Relaxed structures from a DFT study of N2 adsorbed on bare GaN(10-10)

They can include metastable forms and reference structures, such as a clean host or a free molecule. Learned potentials proposed many of the starting structures, and made any amorphous part.

A slab (Ga48N50), relaxed in r2SCAN+rVV10 with the first 48 atoms held:
98
Lattice="10.8451 0 0 -4.9375 9.0948 0 0 0 26" pbc="T T F"
N 8.517 0.959 5
N 0.464 2.475 5
N 3.256 3.991 5
N 6.048 5.507 5
N -2.005 7.022 5
N 0.787 8.538 5
Ga 1.319 0.9 5.248
Ga 4.111 2.416 5.248
Ga 6.903 3.932 5.249
Ga -1.15 5.448 5.248
Ga 1.642 6.963 5.248
Ga 4.434 8.479 5.248
Ga 6.825 0.746 5.797
Ga -1.228 2.262 5.797
Ga 1.564 3.777 5.797
Ga 4.356 5.293 5.797
Ga -3.697 6.809 5.797
Ga -0.904 8.325 5.797
N 3.105 0.939 5.881
N 5.897 2.455 5.882
N -2.155 3.97 5.882
N 0.637 5.486 5.881
N 3.429 7.002 5.881
N -4.624 8.518 5.881
N 7.118 0.207 7.729
N -0.935 1.723 7.729
N 1.857 3.238 7.729
N 4.649 4.754 7.729
N -3.404 6.27 7.729
N -0.612 7.786 7.729
Ga -0.011 0.02 7.779
Ga 2.781 1.536 7.779
Ga 5.574 3.052 7.779
Ga -2.48 4.567 7.779
Ga 0.313 6.083 7.779
Ga 3.105 7.599 7.779
N 1.699 0.199 8.649
Ga 8.215 1.515 8.622
N 4.491 1.715 8.649
Ga 0.163 3.03 8.622
N 7.283 3.232 8.65
Ga 2.955 4.546 8.622
N -0.769 4.747 8.649
Ga 5.747 6.062 8.622
N 2.023 6.262 8.649
Ga -2.306 7.577 8.622
N 4.815 7.778 8.649
Ga 0.486 9.093 8.622
Ga 1.398 0.755 10.508
N 8.519 0.956 10.479
Ga 4.189 2.27 10.509
N 0.466 2.471 10.479
Ga 6.98 3.79 10.509
N 3.258 3.987 10.479
Ga -1.072 5.305 10.507
N 6.051 5.505 10.48
Ga 1.72 6.821 10.508
N -2.003 7.019 10.479
Ga 4.514 8.335 10.509
N 0.787 8.535 10.48
Ga 6.808 0.778 11.344
Ga -1.245 2.293 11.346
Ga 1.548 3.809 11.346
Ga 4.34 5.326 11.345
N 3.092 0.964 11.401
N 5.885 2.48 11.401
N -2.168 3.995 11.4
N 0.623 5.51 11.4
Ga -3.711 6.842 11.353
N 3.415 7.027 11.401
Ga -0.924 8.355 11.353
N -4.637 8.543 11.401
N 7.133 0.181 13.241
N -0.92 1.697 13.242
N 1.87 3.212 13.243
N 4.662 4.728 13.242
N -3.388 6.247 13.242
N -0.6 7.76 13.242
Ga 2.793 1.498 13.334
Ga 5.59 3.02 13.334
Ga -2.464 4.538 13.328
Ga 0.329 6.055 13.327
Ga 3.122 7.568 13.334
Ga -4.922 9.085 13.334
Ga 5.344 0.143 13.865
Ga 8.138 1.66 13.871
Ga 0.083 3.176 13.869
Ga 2.875 4.691 13.871
Ga 5.669 6.207 13.865
Ga -2.379 7.712 13.919
N 1.698 0.202 14.144
N 4.489 1.716 14.13
N 7.284 3.234 14.134
N -0.771 4.75 14.134
N 2.02 6.265 14.134
N 4.816 7.781 14.13
N -1.913 6.865 16.155
N -1.765 6.606 17.206

A slab (Ga48N50), relaxed in r2SCAN+rVV10 with the first 48 atoms held:
98
Lattice="10.8451 0 0 -4.9375 9.0948 0 0 0 26" pbc="T T F"
N 8.517 0.959 5
N 0.464 2.475 5
N 3.256 3.991 5
N 6.048 5.507 5
N -2.005 7.022 5
N 0.787 8.538 5
Ga 1.319 0.9 5.248
Ga 4.111 2.416 5.248
Ga 6.903 3.932 5.249
Ga -1.15 5.448 5.248
Ga 1.642 6.963 5.248
Ga 4.434 8.479 5.248
Ga 6.825 0.746 5.797
Ga -1.228 2.262 5.797
Ga 1.564 3.777 5.797
Ga 4.356 5.293 5.797
Ga -3.697 6.809 5.797
Ga -0.904 8.325 5.797
N 3.105 0.939 5.881
N 5.897 2.455 5.882
N -2.155 3.97 5.882
N 0.637 5.486 5.881
N 3.429 7.002 5.881
N -4.624 8.518 5.881
N 7.118 0.207 7.729
N -0.935 1.723 7.729
N 1.857 3.238 7.729
N 4.649 4.754 7.729
N -3.404 6.27 7.729
N -0.612 7.786 7.729
Ga -0.011 0.02 7.779
Ga 2.781 1.536 7.779
Ga 5.574 3.052 7.779
Ga -2.48 4.567 7.779
Ga 0.313 6.083 7.779
Ga 3.105 7.599 7.779
N 1.699 0.199 8.649
Ga 8.215 1.515 8.622
N 4.491 1.715 8.649
Ga 0.163 3.03 8.622
N 7.283 3.232 8.65
Ga 2.955 4.546 8.622
N -0.769 4.747 8.649
Ga 5.747 6.062 8.622
N 2.023 6.262 8.649
Ga -2.306 7.577 8.622
N 4.815 7.778 8.649
Ga 0.486 9.093 8.622
Ga 1.397 0.755 10.509
N 8.519 0.956 10.479
Ga 4.189 2.271 10.509
N 0.465 2.472 10.48
Ga 6.98 3.79 10.509
N 3.258 3.988 10.48
Ga -1.073 5.305 10.507
N 6.05 5.506 10.48
Ga 1.72 6.822 10.508
N -2.003 7.019 10.479
Ga 4.513 8.335 10.509
N 0.787 8.536 10.48
Ga 6.807 0.779 11.345
Ga -1.245 2.294 11.346
Ga 1.547 3.81 11.346
Ga 4.339 5.327 11.345
N 3.091 0.964 11.401
N 5.884 2.481 11.402
N -2.169 3.996 11.4
N 0.623 5.512 11.4
Ga -3.711 6.843 11.353
N 3.414 7.028 11.402
Ga -0.925 8.356 11.353
N -4.638 8.544 11.401
N 7.132 0.183 13.242
N -0.921 1.699 13.243
N 1.869 3.214 13.243
N 4.661 4.729 13.242
N -3.389 6.249 13.242
N -0.602 7.762 13.242
Ga 2.792 1.5 13.335
Ga 5.588 3.022 13.334
Ga 8.379 4.54 13.327
Ga 0.328 6.057 13.327
Ga 3.121 7.57 13.334
Ga -4.924 9.086 13.334
Ga 5.343 0.145 13.865
Ga 8.136 1.662 13.871
Ga 0.083 3.177 13.869
Ga 2.874 4.693 13.871
Ga 5.668 6.209 13.865
Ga -2.38 7.714 13.918
N 1.696 0.205 14.145
N 4.488 1.717 14.131
N 7.282 3.237 14.134
N -0.772 4.751 14.133
N 2.019 6.267 14.134
N 4.815 7.782 14.131
N -1.909 6.841 16.146
N -1.755 6.555 17.189

A slab (Ga48N50), relaxed in r2SCAN+rVV10 with the first 48 atoms held:
98
Lattice="10.8451 0 0 -4.9375 9.0948 0 0 0 26" pbc="T T F"
N 8.517 0.959 5
N 0.464 2.475 5
N 3.256 3.991 5
N 6.048 5.507 5
N -2.005 7.022 5
N 0.787 8.538 5
Ga 1.319 0.9 5.248
Ga 4.111 2.416 5.248
Ga 6.903 3.932 5.249
Ga -1.15 5.448 5.248
Ga 1.642 6.963 5.248
Ga 4.434 8.479 5.248
Ga 6.825 0.746 5.797
Ga -1.228 2.262 5.797
Ga 1.564 3.777 5.797
Ga 4.356 5.293 5.797
Ga -3.697 6.809 5.797
Ga -0.904 8.325 5.797
N 3.105 0.939 5.881
N 5.897 2.455 5.882
N -2.155 3.97 5.882
N 0.637 5.486 5.881
N 3.429 7.002 5.881
N -4.624 8.518 5.881
N 7.118 0.207 7.729
N -0.935 1.723 7.729
N 1.857 3.238 7.729
N 4.649 4.754 7.729
N -3.404 6.27 7.729
N -0.612 7.786 7.729
Ga -0.011 0.02 7.779
Ga 2.781 1.536 7.779
Ga 5.574 3.052 7.779
Ga -2.48 4.567 7.779
Ga 0.313 6.083 7.779
Ga 3.105 7.599 7.779
N 1.699 0.199 8.649
Ga 8.215 1.515 8.622
N 4.491 1.715 8.649
Ga 0.163 3.03 8.622
N 7.283 3.232 8.65
Ga 2.955 4.546 8.622
N -0.769 4.747 8.649
Ga 5.747 6.062 8.622
N 2.023 6.262 8.649
Ga -2.306 7.577 8.622
N 4.815 7.778 8.649
Ga 0.486 9.093 8.622
Ga 1.397 0.755 10.509
N 8.518 0.957 10.48
Ga 4.188 2.274 10.508
N 0.466 2.472 10.48
Ga 6.98 3.79 10.508
N 3.258 3.99 10.48
Ga -1.073 5.306 10.508
N 6.05 5.504 10.479
Ga 1.721 6.819 10.509
N -2.005 7.02 10.48
Ga 4.513 8.335 10.509
N 0.789 8.535 10.48
Ga 6.808 0.778 11.346
Ga -1.245 2.294 11.346
Ga 1.547 3.811 11.345
Ga -0.923 8.358 11.345
N 3.092 0.965 11.402
N 5.884 2.48 11.4
N -2.169 3.996 11.4
Ga 4.342 5.327 11.353
N 0.622 5.512 11.402
Ga 7.128 6.84 11.353
N 3.415 7.028 11.401
N -4.639 8.544 11.401
N 7.132 0.183 13.243
N 9.922 1.698 13.243
N 1.869 3.213 13.242
N 4.663 4.733 13.242
N 7.451 6.246 13.242
N -0.597 7.762 13.242
Ga 2.796 1.506 13.334
Ga 5.587 3.024 13.327
Ga -2.464 4.541 13.328
Ga 0.329 6.054 13.334
Ga 3.129 7.571 13.335
Ga 5.907 9.079 13.335
Ga 5.344 0.146 13.871
Ga 8.135 1.662 13.87
Ga 0.082 3.177 13.871
Ga 2.876 4.693 13.865
Ga 5.673 6.198 13.918
Ga -2.386 7.724 13.865
N 1.696 0.201 14.131
N 4.49 1.721 14.134
N 7.281 3.236 14.134
N -0.773 4.751 14.135
N 2.023 6.267 14.13
N 4.812 7.783 14.145
N 6.139 5.327 16.147
N 6.278 5.037 17.191

A slab (Ga48N50), relaxed in r2SCAN+rVV10 with the first 48 atoms held:
98
Lattice="10.8451 0 0 -4.9375 9.0948 0 0 0 26" pbc="T T F"
N 8.517 0.959 5
N 0.464 2.475 5
N 3.256 3.991 5
N 6.048 5.507 5
N -2.005 7.022 5
N 0.787 8.538 5
Ga 1.319 0.9 5.248
Ga 4.111 2.416 5.248
Ga 6.903 3.932 5.249
Ga -1.15 5.448 5.248
Ga 1.642 6.963 5.248
Ga 4.434 8.479 5.248
Ga 6.825 0.746 5.797
Ga -1.228 2.262 5.797
Ga 1.564 3.777 5.797
Ga 4.356 5.293 5.797
Ga -3.697 6.809 5.797
Ga -0.904 8.325 5.797
N 3.105 0.939 5.881
N 5.897 2.455 5.882
N -2.155 3.97 5.882
N 0.637 5.486 5.881
N 3.429 7.002 5.881
N -4.624 8.518 5.881
N 7.118 0.207 7.729
N -0.935 1.723 7.729
N 1.857 3.238 7.729
N 4.649 4.754 7.729
N -3.404 6.27 7.729
N -0.612 7.786 7.729
Ga -0.011 0.02 7.779
Ga 2.781 1.536 7.779
Ga 5.574 3.052 7.779
Ga -2.48 4.567 7.779
Ga 0.313 6.083 7.779
Ga 3.105 7.599 7.779
N 1.699 0.199 8.649
Ga 8.215 1.515 8.622
N 4.491 1.715 8.649
Ga 0.163 3.03 8.622
N 7.283 3.232 8.65
Ga 2.955 4.546 8.622
N -0.769 4.747 8.649
Ga 5.747 6.062 8.622
N 2.023 6.262 8.649
Ga -2.306 7.577 8.622
N 4.815 7.778 8.649
Ga 0.486 9.093 8.622
Ga 1.398 0.756 10.509
N 8.516 0.957 10.48
Ga 4.189 2.271 10.509
N 0.466 2.472 10.48
Ga 6.98 3.787 10.51
N 3.258 3.988 10.48
Ga -1.073 5.306 10.508
N 6.05 5.504 10.48
Ga 1.72 6.821 10.507
N -2.003 7.021 10.48
Ga 4.512 8.338 10.508
N 0.789 8.535 10.479
Ga -1.246 2.295 11.345
Ga 1.547 3.809 11.346
Ga 4.339 5.325 11.346
Ga -3.714 6.842 11.345
Ga 6.805 0.777 11.353
N 3.092 0.965 11.401
N 5.883 2.48 11.401
N -2.169 3.997 11.402
N 0.623 5.512 11.4
N 3.415 7.027 11.4
Ga -0.919 8.359 11.353
N -4.639 8.543 11.402
N 7.128 0.183 13.242
N -0.92 1.699 13.242
N 1.871 3.215 13.243
N 4.662 4.729 13.243
N 7.453 6.245 13.242
N -0.597 7.764 13.242
Ga 2.806 1.507 13.335
Ga 5.584 3.015 13.335
Ga -2.465 4.538 13.334
Ga 0.326 6.056 13.327
Ga 3.12 7.572 13.327
Ga -4.932 9.086 13.334
Ga 5.349 0.135 13.918
Ga 8.135 1.661 13.865
Ga 0.083 3.178 13.871
Ga 2.875 4.693 13.869
Ga 5.666 6.209 13.871
Ga -2.385 7.724 13.865
N 1.699 0.203 14.131
N 4.489 1.72 14.145
N 7.28 3.233 14.131
N -0.771 4.753 14.134
N 2.02 6.267 14.133
N 4.811 7.783 14.134
N 0.888 8.357 16.145
N 1.047 8.072 17.187
